Relaxed crystal structures

Co3(AsO4)2 (P21/c), relaxed in r2SCAN+U:
{"group": "P2_1/c", "cell": {"a": 5.835, "b": 9.711, "c": 10.34, "beta": 93.2}, "sites": [["Co", "4e", 0.1179, 0.1332, 0.4687], ["Co", "4e", 0.352, 0.1396, 0.2166], ["Co", "4e", 0.3541, 0.6224, 0.5578], ["As", "4e", 0.1287, 0.0538, 0.7967], ["As", "4e", 0.3649, 0.6557, 0.8812], ["O", "4e", 0.108, 0.0076, 0.1331], ["O", "4e", 0.1192, 0.0071, 0.6391], ["O", "4e", 0.1356, 0.2279, 0.8096], ["O", "4e", 0.1558, 0.729, 0.9655], ["O", "4e", 0.3652, 0.0175, 0.3816], ["O", "4e", 0.3734, 0.5131, 0.3767], ["O", "4e", 0.3824, 0.7219, 0.7304], ["O", "4e", 0.4022, 0.2419, 0.5467]]}

Co3(AsO4)2 (P21/c), relaxed in r2SCAN+U:
{"group": "P2_1/c", "cell": {"a": 5.988, "b": 4.929, "c": 10.546, "beta": 92.13}, "sites": [["Co", "2a", 0, 0, 0], ["Co", "4e", 0.2605, 0.9904, 0.7289], ["As", "4e", 0.2464, 0.4356, 0.9055], ["O", "4e", 0.0197, 0.2619, 0.8381], ["O", "4e", 0.2303, 0.7762, 0.9001], ["O", "4e", 0.2419, 0.307, 0.0543], ["O", "4e", 0.4512, 0.3052, 0.818]]}

Li4Ni3Co(PO4)4 (Pm), relaxed in r2SCAN+U:
{"group": "Pm", "cell": {"a": 4.683, "b": 5.871, "c": 10.07, "beta": 90.04}, "sites": [["Li", "2c", 0, 0.2506, 0], ["Li", "2c", 0.5001, 0.2489, 0.4983], ["Ni", "1a", 0.0175, 0, 0.2741], ["Ni", "1a", 0.4834, 0, 0.7766], ["Ni", "1b", 0.5192, 0.5, 0.2242], ["Co", "1b", 0.9812, 0.5, 0.7216], ["P", "1a", 0.5835, 0, 0.0938], ["P", "1a", 0.9175, 0, 0.5942], ["P", "1b", 0.0852, 0.5, 0.404], ["P", "1b", 0.4182, 0.5, 0.9087], ["O", "1a", 0.2425, 0, 0.5995], ["O", "1a", 0.2585, 0, 0.0986], ["O", "1a", 0.7039, 0, 0.9514], ["O", "1a", 0.7988, 0, 0.4514], ["O", "1b", 0.2067, 0.5, 0.5462], ["O", "1b", 0.2962, 0.5, 0.051], ["O", "1b", 0.7426, 0.5, 0.9044], ["O", "1b", 0.7599, 0.5, 0.4005], ["O", "2c", 0.2249, 0.2917, 0.3331], ["O", "2c", 0.2787, 0.2918, 0.8374], ["O", "2c", 0.7246, 0.2075, 0.1654], ["O", "2c", 0.776, 0.2067, 0.6661]]}

Sr12Zn2Co6O25 (C2/m), relaxed in r2SCAN+U:
{"group": "C2/m", "cell": {"a": 10.941, "b": 10.942, "c": 10.344, "beta": 105.55}, "sites": [["Sr", "4g", 0, 0.241, 0], ["Sr", "4i", 0.1624, 0, 0.6387], ["Sr", "4i", 0.2408, 0, -0.001], ["Sr", "4i", 0.3436, 0, 0.3609], ["Sr", "8j", 0.0904, 0.2528, 0.3589], ["Zn", "4i", 0.4481, 0, 0.7989], ["Co", "4i", 0.0502, 0, 0.1945], ["Co", "8j", 0.1976, 0.2506, 0.7957], ["O", "2a", 0, 0, 0], ["O", "4i", 0.0949, 0, 0.3798], ["O", "4i", 0.4005, 0, 0.6044], ["O", "8j", 0.0844, 0.1301, 0.8165], ["O", "8j", 0.0904, 0.368, 0.8363], ["O", "8j", 0.1531, 0.2459, 0.6062], ["O", "8j", 0.1729, 0.3688, 0.1652], ["O", "8j", 0.1768, 0.1309, 0.1842]]}

Co2P5O16 (P2/c), relaxed in r2SCAN+U:
{"group": "P2/c", "cell": {"a": 4.845, "b": 6.545, "c": 18.322, "beta": 91.15}, "sites": [["Co", "4g", 0.2388, 0.1794, 0.4072], ["P", "2e", 0, 0.247, 0.25], ["P", "4g", 0.2532, 0.1289, 0.5747], ["P", "4g", 0.2734, 0.4521, 0.1307], ["O", "4g", 0.0489, 0.0545, 0.9357], ["O", "4g", 0.0775, 0.3471, 0.0791], ["O", "4g", 0.1409, 0.1227, 0.3079], ["O", "4g", 0.2111, 0.4002, 0.2138], ["O", "4g", 0.2225, 0.3099, 0.6332], ["O", "4g", 0.3507, 0.2243, 0.5048], ["O", "4g", 0.4228, 0.4219, 0.3802], ["O", "4g", 0.4395, 0.0232, 0.1119]]}
